Relaxed crystal structures

Ca2Ti2O5Cl2 (I4/mmm), relaxed in rev-vdW-DF2:
{"group": "I4/mmm", "cell": {"a": 3.736, "c": 24.254}, "sites": [["Ca", "4e", 0, 0, 0.3444], ["Ti", "4e", 0, 0, 0.0742], ["O", "2a", 0, 0, 0], ["O", "8g", 0, 0.5, 0.0966], ["Cl", "4e", 0, 0, 0.2038]]}

CaTiO3 (I4/mcm), relaxed in rev-vdW-DF2:
{"group": "I4/mcm", "cell": {"a": 5.365, "c": 7.796}, "sites": [["Ca", "4b", 0, 0.5, 0.25], ["Ti", "4c", 0, 0, 0], ["O", "4a", 0, 0, 0.25], ["O", "8h", 0.1892, 0.6892, 0]]}

CaTi2O4Cl2 (I4/mmm), relaxed in rev-vdW-DF2:
{"group": "I4/mmm", "cell": {"a": 3.689, "c": 22.403}, "sites": [["Ca", "2a", 0, 0, 0], ["Ti", "4e", 0, 0, 0.406], ["O", "8g", 0, 0.5, 0.0673], ["Cl", "4e", 0, 0, 0.3087]]}

CaTiCl6 (P312), relaxed in rev-vdW-DF2:
{"group": "P312", "cell": {"a": 6.527, "c": 5.84}, "sites": [["Ti", "1a", 0, 0, 0], ["Ca", "1c", "1/3", "2/3", 0], ["Cl", "6l", 0.2941, 0.0017, 0.2366]]}

CaTiCl6 (R-3), relaxed in rev-vdW-DF2:
{"group": "R-3", "cell": {"a": 6.265, "c": 17.365}, "sites": [["Ti", "3a", 0, 0, 0], ["Ca", "3b", 0, 0, 0.5], ["Cl", "18f", 0.3175, 0.2979, 0.0774]]}

CaTiBr6 (P312), relaxed in rev-vdW-DF2:
{"group": "P312", "cell": {"a": 6.817, "c": 6.18}, "sites": [["Ti", "1a", 0, 0, 0], ["Ca", "1c", "1/3", "2/3", 0], ["Br", "6l", 0.3029, 0.0068, 0.2418]]}

CaTiBr6 (R3), relaxed in rev-vdW-DF2:
{"group": "R3", "cell": {"a": 6.841, "c": 18.155}, "sites": [["Ti", "3a", 0, 0, 0], ["Ca", "3a", 0, 0, 0.3283], ["Br", "9b", 0.2962, -0.0044, 0.0818], ["Br", "9b", 0.9842, 0.6937, 0.9175]]}

CaTiBr6 (C2), relaxed in rev-vdW-DF2:
{"group": "C2", "cell": {"a": 6.817, "b": 11.876, "c": 6.557, "beta": 110.6}, "sites": [["Ti", "2a", 0, 0, 0], ["Ca", "2a", 0, 0.331, 0], ["Br", "4c", 0.7778, 0.0039, 0.2357], ["Br", "4c", 0.2337, 0.1474, 0.2486], ["Br", "4c", 0.2263, 0.8492, 0.2455]]}
